Relaxed structures: Fm-3m Rb2S(111) on Pm-3m SrTiO3(100)

3 cells of Rb2S(111) on 5 of SrTiO3(100), with [10-1] along [011]; the film is strained by +1.1% and −2.7% in the plane and +0.9% along its normal. The learned potential PET-MAD placed the film on the substrate, for up to three pairs of terminations. DFT then relaxed up to 6 Å on each side of the interface, with the rest of the substrate held and the rest of the film rigid, and the same atoms of each slab alone.

The interface (75 O, 30 Rb, 15 S, 25 Sr and 25 Ti atoms), relaxed in r2SCAN+rVV10:
170
Lattice="3.902 3.902 0 -11.7059 7.804 0 0 0 53.76" pbc="T T F"
O -1.954 1.948 6.648
O 1.948 1.948 6.648
O -5.856 5.85 6.648
O -1.954 5.85 6.648
O -5.856 9.752 6.648
Sr -3.898 3.904 6.856
Sr 0.004 3.904 6.856
Sr -11.702 7.806 6.856
Sr -7.8 7.806 6.856
Sr -3.898 7.806 6.856
Ti -1.95 1.952 8.548
Ti 1.952 1.952 8.548
Ti -5.852 5.854 8.548
Ti -1.95 5.854 8.548
Ti -5.852 9.756 8.548
O -0.001 1.949 8.594
O -1.952 3.9 8.593
O 1.95 3.9 8.593
O -7.805 5.851 8.594
O -3.903 5.851 8.594
O -0.001 5.851 8.594
O -9.756 7.802 8.593
O -5.854 7.802 8.593
O -1.952 7.802 8.593
O -7.805 9.753 8.594
Sr 0.002 0.001 10.601
O -1.952 1.949 10.559
O 1.95 1.949 10.559
Sr -3.9 3.903 10.601
Sr 0.002 3.903 10.601
O -5.854 5.851 10.559
O -1.952 5.851 10.559
Sr -7.802 7.805 10.601
Sr -3.9 7.805 10.601
O -5.854 9.753 10.559
Ti -1.951 1.951 12.494
O 0 1.951 12.494
Ti 1.951 1.951 12.494
O -5.853 3.902 12.494
O -1.951 3.902 12.494
O 1.951 3.902 12.494
O -7.804 5.853 12.494
Ti -5.853 5.853 12.494
O -3.902 5.853 12.494
Ti -1.951 5.853 12.494
O 0 5.853 12.494
O -9.755 7.804 12.494
O -5.853 7.804 12.494
O -7.804 9.755 12.494
Ti -5.853 9.755 12.494
Sr 0 0 14.445
O -1.951 1.951 14.445
O 1.951 1.951 14.445
Sr -3.902 3.902 14.445
Sr 0 3.902 14.445
O -5.853 5.853 14.445
O -1.951 5.853 14.445
Sr -7.804 7.804 14.445
Sr -3.902 7.804 14.445
O -5.853 9.755 14.445
Ti -1.951 1.951 16.396
O 0 1.951 16.396
Ti 1.951 1.951 16.396
O -5.853 3.902 16.396
O -1.951 3.902 16.396
O 1.951 3.902 16.396
O -7.804 5.853 16.396
Ti -5.853 5.853 16.396
O -3.902 5.853 16.396
Ti -1.951 5.853 16.396
O 0 5.853 16.396
O -9.755 7.804 16.396
O -5.853 7.804 16.396
O -7.804 9.755 16.396
Ti -5.853 9.755 16.396
Sr 0 0 18.347
O -1.951 1.951 18.347
O 1.951 1.951 18.347
Sr -3.902 3.902 18.347
Sr 0 3.902 18.347
O -5.853 5.853 18.347
O -1.951 5.853 18.347
Sr -7.804 7.804 18.347
Sr -3.902 7.804 18.347
O -5.853 9.755 18.347
Ti -1.987 1.944 20.239
Ti -2.007 5.866 20.236
O 0.015 1.965 20.297
O -1.93 3.9 20.296
O 1.968 3.908 20.272
O -3.887 5.835 20.281
O -7.808 5.893 20.3
O 0.014 5.855 20.282
O -9.757 7.82 20.309
O -5.826 7.832 20.317
O -1.947 7.797 20.296
Ti -9.759 9.726 20.258
Ti -5.848 9.725 20.284
O -7.788 9.766 20.323
Ti -5.884 5.849 20.399
O -1.942 1.912 22.221
Sr -0.022 3.868 22.232
O -1.94 5.863 22.207
O 1.949 2.003 22.253
Sr -4.005 3.951 22.322
O -5.839 5.87 22.258
O -5.8 9.787 22.313
Sr -7.8 11.679 22.308
Sr -7.742 7.733 22.433
Sr -3.943 7.819 22.498
Ti -2.034 1.921 24.009
Ti -1.969 5.752 23.987
Ti 1.876 1.96 24.059
O -1.93 3.903 24.12
O 0.005 5.884 24.138
O 0.014 1.985 24.183
O -5.828 3.899 24.235
O 1.976 3.956 24.239
O -3.831 5.866 24.201
O -9.688 7.9 24.247
Ti -5.907 9.743 24.157
O -7.771 9.833 24.215
O -7.71 5.919 24.337
O -5.812 7.913 24.317
Ti -5.855 5.715 24.581
Rb -7.883 7.957 26.499
Rb -0.879 1.031 26.862
Rb -2.341 6.359 26.871
S -5.595 5.651 27.013
S -6.664 10.663 28.062
S -0.195 4.245 28.154
Rb -4.563 8.535 28.621
Rb -3.153 3.294 28.969
Rb 2.001 2.022 29.106
Rb -5.465 5.587 31.248
Rb -6.731 10.765 31.285
Rb -0.222 4.259 31.355
S 1.952 2.081 32.374
S -3.25 3.381 32.374
S -4.551 8.584 32.374
Rb -1.066 1.198 33.511
Rb -2.366 6.4 33.511
Rb -7.569 7.701 33.511
Rb 1.939 2.098 35.732
Rb -3.264 3.399 35.732
Rb -4.565 8.601 35.732
S -1.083 1.214 36.867
S -2.383 6.416 36.867
S -7.586 7.717 36.867
Rb -0.199 4.233 38.005
Rb -5.401 5.533 38.005
Rb -6.702 10.736 38.005
Rb -1.096 1.231 40.226
Rb -2.397 6.434 40.226
Rb -7.6 7.734 40.226
S -0.215 4.248 41.361
S -5.418 5.549 41.361
S -6.719 10.752 41.361
Rb 1.969 2.065 42.498
Rb -3.233 3.365 42.498
Rb -4.534 8.568 42.498
Rb -0.246 4.284 44.708
Rb -5.448 5.585 44.708
Rb -6.749 10.788 44.708
S 1.942 2.106 45.886
S -3.26 3.406 45.886
S -4.561 8.609 45.886
Rb -1.088 1.223 47.089
Rb -2.389 6.426 47.089
Rb -7.591 7.727 47.089

The strained slab of Fm-3m Rb2S(111) alone (30 Rb and 15 S atoms), relaxed in r2SCAN+rVV10:
45
Lattice="3.902 3.902 0 -11.7059 7.804 0 0 0 33.6" pbc="T T F"
Rb -1.085 1.251 6.645
Rb -2.384 6.455 6.644
Rb -7.584 7.758 6.644
S -0.208 4.278 7.788
S -5.41 5.58 7.788
S -6.707 10.784 7.789
Rb 1.98 2.099 8.961
Rb -3.227 3.395 8.962
Rb -4.525 8.599 8.961
Rb -0.242 4.312 11.154
Rb -5.444 5.613 11.154
Rb -6.745 10.816 11.155
S 1.944 2.127 12.304
S -3.258 3.428 12.304
S -4.559 8.63 12.304
Rb -1.074 1.244 13.441
Rb -2.374 6.447 13.441
Rb -7.577 7.747 13.441
Rb 1.931 2.144 15.663
Rb -3.272 3.445 15.663
Rb -4.573 8.648 15.663
S -1.091 1.26 16.798
S -2.391 6.463 16.798
S -7.594 7.763 16.798
Rb -0.207 4.279 17.935
Rb -5.409 5.58 17.935
Rb -6.71 10.782 17.935
Rb -1.104 1.277 20.156
Rb -2.405 6.48 20.156
Rb -7.608 7.78 20.156
S -0.223 4.295 21.292
S -5.426 5.596 21.292
S -6.727 10.798 21.292
Rb 1.961 2.111 22.429
Rb -3.241 3.412 22.429
Rb -4.542 8.614 22.429
Rb -0.254 4.331 24.638
Rb -5.456 5.631 24.638
Rb -6.757 10.834 24.638
S 1.934 2.152 25.817
S -3.268 3.453 25.817
S -4.569 8.655 25.817
Rb -1.096 1.27 27.02
Rb -2.397 6.472 27.02
Rb -7.599 7.773 27.02

The interface (75 O, 30 Rb, 15 S, 25 Sr and 25 Ti atoms), relaxed in r2SCAN+rVV10:
170
Lattice="3.902 3.902 0 -11.7059 7.804 0 0 0 53.76" pbc="T T F"
O 0.046 1.979 6.795
O -5.815 3.936 6.788
O -1.913 3.936 6.788
O 1.989 3.936 6.788
O -7.758 5.881 6.795
O -3.856 5.881 6.795
O 0.046 5.881 6.795
O -9.717 7.838 6.788
O -5.815 7.838 6.788
O -7.758 9.783 6.795
Ti -2.012 1.905 6.882
Ti 1.89 1.905 6.882
Ti -5.914 5.807 6.882
Ti -2.012 5.807 6.882
Ti -5.914 9.709 6.882
Sr -3.937 3.886 8.623
Sr -0.035 3.886 8.623
Sr 3.867 3.886 8.623
Sr -7.839 7.788 8.623
Sr -3.937 7.788 8.623
O -1.932 1.957 8.723
O -5.834 5.859 8.723
O -1.932 5.859 8.723
O -9.736 9.761 8.723
O -5.834 9.761 8.723
Ti -1.994 1.948 10.691
Ti 1.908 1.948 10.691
O 0.022 1.952 10.673
O -5.825 3.902 10.674
O -1.923 3.903 10.674
O 1.979 3.903 10.674
Ti -5.896 5.85 10.691
Ti -1.994 5.85 10.691
O -7.782 5.854 10.673
O -3.88 5.854 10.673
O 0.022 5.854 10.673
O -9.727 7.804 10.674
O -5.825 7.804 10.674
O -7.782 9.755 10.673
Ti -5.896 9.752 10.691
Sr 0 0 12.613
O -1.951 1.951 12.613
O 1.951 1.951 12.613
Sr -3.902 3.902 12.613
Sr 0 3.902 12.613
O -5.853 5.853 12.613
O -1.951 5.853 12.613
Sr -7.804 7.804 12.613
Sr -3.902 7.804 12.613
O -5.853 9.755 12.613
Ti -1.951 1.951 14.564
O 0 1.951 14.564
Ti 1.951 1.951 14.564
O -5.853 3.902 14.564
O -1.951 3.902 14.564
O 1.951 3.902 14.564
O -7.804 5.853 14.564
Ti -5.853 5.853 14.564
O -3.902 5.853 14.564
Ti -1.951 5.853 14.564
O 0 5.853 14.564
O -9.755 7.804 14.564
O -5.853 7.804 14.564
O -7.804 9.755 14.564
Ti -5.853 9.755 14.564
Sr 0 0 16.514
O -1.951 1.951 16.514
O 1.951 1.951 16.514
Sr -3.902 3.902 16.514
Sr 0 3.902 16.514
O -5.853 5.853 16.514
O -1.951 5.853 16.514
Sr -7.804 7.804 16.514
Sr -3.902 7.804 16.514
O -5.853 9.755 16.514
Ti -1.951 1.951 18.465
O 0 1.951 18.465
Ti 1.951 1.951 18.465
O -5.853 3.902 18.465
O -1.951 3.902 18.465
O 1.951 3.902 18.465
O -7.804 5.853 18.465
Ti -5.853 5.853 18.465
O -3.902 5.853 18.465
Ti -1.951 5.853 18.465
O 0 5.853 18.465
O -9.755 7.804 18.465
O -5.853 7.804 18.465
O -7.804 9.755 18.465
Ti -5.853 9.755 18.465
O -1.933 1.938 20.412
O 1.93 1.956 20.415
Sr -3.89 3.909 20.364
Sr -0.007 3.892 20.357
Sr 3.886 3.887 20.374
O -5.841 5.869 20.413
O -1.954 5.861 20.398
Sr -7.811 7.803 20.365
Sr -3.896 7.821 20.358
O -5.852 9.745 20.404
O 0.006 5.841 22.299
O -9.754 7.785 22.327
Ti -1.987 1.93 22.407
O -0.027 1.907 22.397
O -5.804 3.935 22.353
O -1.954 3.905 22.374
O 1.908 3.874 22.415
O -7.785 5.864 22.395
Ti -5.814 5.888 22.39
O -3.869 5.904 22.37
Ti -1.918 5.883 22.404
O -5.84 7.817 22.362
Ti -9.793 9.695 22.415
O -7.826 9.746 22.369
Ti -5.887 9.762 22.422
Sr -0.057 3.837 24.063
Sr -3.85 3.993 24.144
Sr -7.786 7.749 24.119
Sr -3.816 7.9 24.067
Sr 3.741 3.819 24.198
O -2.035 1.963 24.327
O -5.779 5.89 24.328
O -1.848 5.913 24.294
O -9.778 9.648 24.332
O -5.897 9.767 24.31
Rb 0.367 5.666 26.863
Rb -9.887 8.482 26.935
Rb -5.046 6.782 26.951
S 2.702 3.651 27.811
S -2.796 4.662 27.879
S -7.924 6.067 27.901
Rb -0.426 2.706 28.985
Rb -1.911 7.688 28.983
Rb -6.963 9.152 28.982
Rb 2.517 3.555 31.175
Rb -2.75 4.803 31.203
Rb -7.908 6.143 31.21
S -0.529 2.648 32.327
S -5.732 3.949 32.327
S -7.032 9.151 32.327
Rb 0.355 5.667 33.465
Rb -4.848 6.968 33.465
Rb -10.05 8.268 33.465
Rb -0.543 2.665 35.686
Rb -5.745 3.966 35.686
Rb -7.046 9.168 35.686
S 0.338 5.683 36.821
S -4.865 6.984 36.821
S -10.067 8.284 36.821
Rb 2.523 3.499 37.959
Rb -2.68 4.8 37.959
Rb -7.883 6.101 37.959
Rb 0.324 5.7 40.18
Rb -4.878 7.001 40.18
Rb -10.081 8.301 40.18
S 2.506 3.515 41.315
S -2.697 4.816 41.315
S -7.899 6.116 41.315
Rb -0.512 2.632 42.452
Rb -5.715 3.933 42.452
Rb -7.015 9.135 42.452
Rb 2.476 3.551 44.661
Rb -2.727 4.852 44.661
Rb -7.93 6.152 44.661
S -0.539 2.673 45.84
S -5.742 3.974 45.84
S -7.042 9.176 45.84
Rb 0.333 5.693 47.043
Rb -4.87 6.993 47.043
Rb -10.073 8.294 47.043
